Relaxed crystal structures

MgIn2GeP4 (I-4), relaxed in HSE06:
{"group": "I-4", "cell": {"a": 5.734, "c": 11.563}, "sites": [["Mg", "2a", 0, 0, 0], ["In", "2c", 0, 0.5, 0.25], ["In", "2b", 0, 0, 0.5], ["Ge", "2d", 0, 0.5, 0.75], ["P", "8g", 0.2652, 0.2297, 0.1297]]}

MgCdSnGeP4 (I-4), relaxed in HSE06:
{"group": "I-4", "cell": {"a": 5.843, "c": 11.108}, "sites": [["Cd", "2a", 0, 0, 0], ["Mg", "2c", 0, 0.5, 0.25], ["Sn", "2b", 0, 0, 0.5], ["Ge", "2d", 0, 0.5, 0.75], ["P", "8g", 0.2697, 0.2386, 0.1324]]}

MgIn2GeP4 (I-42m), relaxed in HSE06:
{"group": "I-42m", "cell": {"a": 5.83, "c": 11.217}, "sites": [["Mg", "2a", 0, 0, 0], ["Ge", "2b", 0, 0, 0.5], ["In", "4d", 0, 0.5, 0.25], ["P", "8i", 0.2656, 0.2656, 0.1172]]}

CdIn2GeP4 (I-42m), relaxed in HSE06:
{"group": "I-42m", "cell": {"a": 5.833, "c": 11.319}, "sites": [["Cd", "2a", 0, 0, 0], ["Ge", "2b", 0, 0, 0.5], ["In", "4d", 0, 0.5, 0.25], ["P", "8i", 0.2681, 0.2681, 0.1188]]}

MgIn3GeP5 (C2221), relaxed in HSE06:
{"group": "C222_1", "cell": {"a": 28.357, "b": 5.854, "c": 5.826}, "sites": [["Mg", "4a", 0.3472, 0, 0], ["Ge", "4a", 0.1506, 0, 0], ["In", "4a", 0.7502, 0, 0], ["In", "4a", 0.9488, 0, 0], ["In", "4a", 0.5539, 0, 0], ["P", "8c", 0.8024, 0.2331, 0.268], ["P", "8c", 0.8947, 0.2359, 0.7404], ["P", "4b", 0, 0.259, 0.25]]}

MgIn2GeP4 (Pmn21), relaxed in r2SCAN:
{"group": "Pmn2_1", "cell": {"a": 8.206, "b": 6.987, "c": 6.669}, "sites": [["In", "4b", 0.2529, 0.3279, 0], ["Mg", "2a", 0, 0.8439, -0.004], ["Ge", "2a", 0, 0.1753, 0.4983], ["P", "2a", 0, 0.8619, 0.3775], ["P", "2a", 0, 0.1766, 0.8484], ["P", "4b", 0.2368, 0.3237, 0.3843]]}

Mg2CdIn6Ge3P12 (I222), relaxed in r2SCAN:
{"group": "I222", "cell": {"a": 17.51, "b": 5.836, "c": 11.247}, "sites": [["Cd", "2a", 0, 0, 0], ["Mg", "4e", 0.3333, 0, 0], ["Ge", "2c", 0, 0, 0.5], ["Ge", "4f", 0.3334, 0, 0.5], ["In", "4j", 0, 0.5, 0.2512], ["In", "8k", 0.3331, 0.4994, 0.2494], ["P", "8k", 0.0891, 0.2677, 0.119], ["P", "8k", 0.4218, 0.2658, 0.1166], ["P", "8k", 0.2446, 0.7349, 0.1166]]}

Mg2CdIn6Ge3P12 (I-42m), relaxed in r2SCAN:
{"group": "I-42m", "cell": {"a": 5.835, "c": 33.763}, "sites": [["Cd", "2a", 0, 0, 0], ["Mg", "4e", 0, 0, 0.3333], ["Ge", "2b", 0, 0, 0.5], ["Ge", "4e", 0, 0, 0.167], ["In", "4d", 0, 0.5, 0.25], ["In", "8h", 0, 0.5, 0.0838], ["P", "8i", 0.2675, 0.2675, 0.0397], ["P", "8i", 0.2659, 0.2659, 0.372], ["P", "8i", 0.2652, 0.2652, 0.7058]]}

Cd2In3AlGe2P8 (P-4), relaxed in HSE06:
{"group": "P-4", "cell": {"a": 5.782, "c": 11.183}, "sites": [["Al", "1a", 0, 0, 0], ["In", "1b", 0, 0, 0.5], ["In", "1c", 0.5, 0.5, 0], ["In", "1d", 0.5, 0.5, 0.5], ["Cd", "2g", 0, 0.5, 0.7565], ["Ge", "2g", 0, 0.5, 0.2453], ["P", "4h", 0.2197, 0.2567, 0.1228], ["P", "4h", 0.7315, 0.7658, 0.6342]]}

MgZnIn4Ge2P8 (P-42m), relaxed in r2SCAN:
{"group": "P-42m", "cell": {"a": 5.749, "c": 11.291}, "sites": [["Zn", "1a", 0, 0, 0], ["Mg", "1b", 0.5, 0.5, 0.5], ["Ge", "1c", 0, 0, 0.5], ["Ge", "1d", 0.5, 0.5, 0], ["In", "4m", 0, 0.5, 0.2474], ["P", "4n", 0.2561, 0.2561, 0.1123], ["P", "4n", 0.7639, 0.7639, 0.6181]]}

Mg2HgIn2SnGe2P8 (P-4), relaxed in r2SCAN:
{"group": "P-4", "cell": {"a": 5.837, "c": 11.164}, "sites": [["Hg", "1a", 0, 0, 0], ["In", "1b", 0, 0, 0.5], ["Sn", "1c", 0.5, 0.5, 0], ["In", "1d", 0.5, 0.5, 0.5], ["Mg", "2g", 0, 0.5, 0.7516], ["Ge", "2g", 0, 0.5, 0.249], ["P", "4h", 0.236, 0.2665, 0.1317], ["P", "4h", 0.7365, 0.7669, 0.6338]]}

MgIn2GeAsP3 (Cm), relaxed in HSE06:
{"group": "Cm", "cell": {"a": 8.316, "b": 8.316, "c": 7.006, "beta": 126.11}, "sites": [["Mg", "2a", 0, 0, 0], ["In", "4b", 0.0024, 0.2551, 0.4884], ["Ge", "2a", 0.5107, 0, 0.9956], ["As", "2a", 0.1499, 0, 0.7596], ["P", "2a", 0.6226, 0, 0.758], ["P", "4b", 0.1227, 0.2663, 0.2272]]}

Mg2In4Ge2AsP7 (Cm), relaxed in HSE06:
{"group": "Cm", "cell": {"a": 8.28, "b": 8.28, "c": 11.266, "beta": 90.15}, "sites": [["Mg", "2a", 0, 0, 0], ["Mg", "2a", 0.4917, 0, 0.4935], ["In", "4b", 0.2402, 0.2509, 0.2462], ["In", "4b", 0.2434, 0.246, 0.7414], ["Ge", "2a", 0.488, 0, 0.9973], ["Ge", "2a", 0.991, 0, 0.4939], ["As", "2a", 0.7315, 0, 0.8786], ["P", "2a", 0.225, 0, 0.3776], ["P", "2a", 0.2572, 0, 0.8772], ["P", "2a", 0.7567, 0, 0.3781], ["P", "4b", 0.4896, 0.2337, 0.1144], ["P", "4b", 0.493, 0.2655, 0.6096]]}
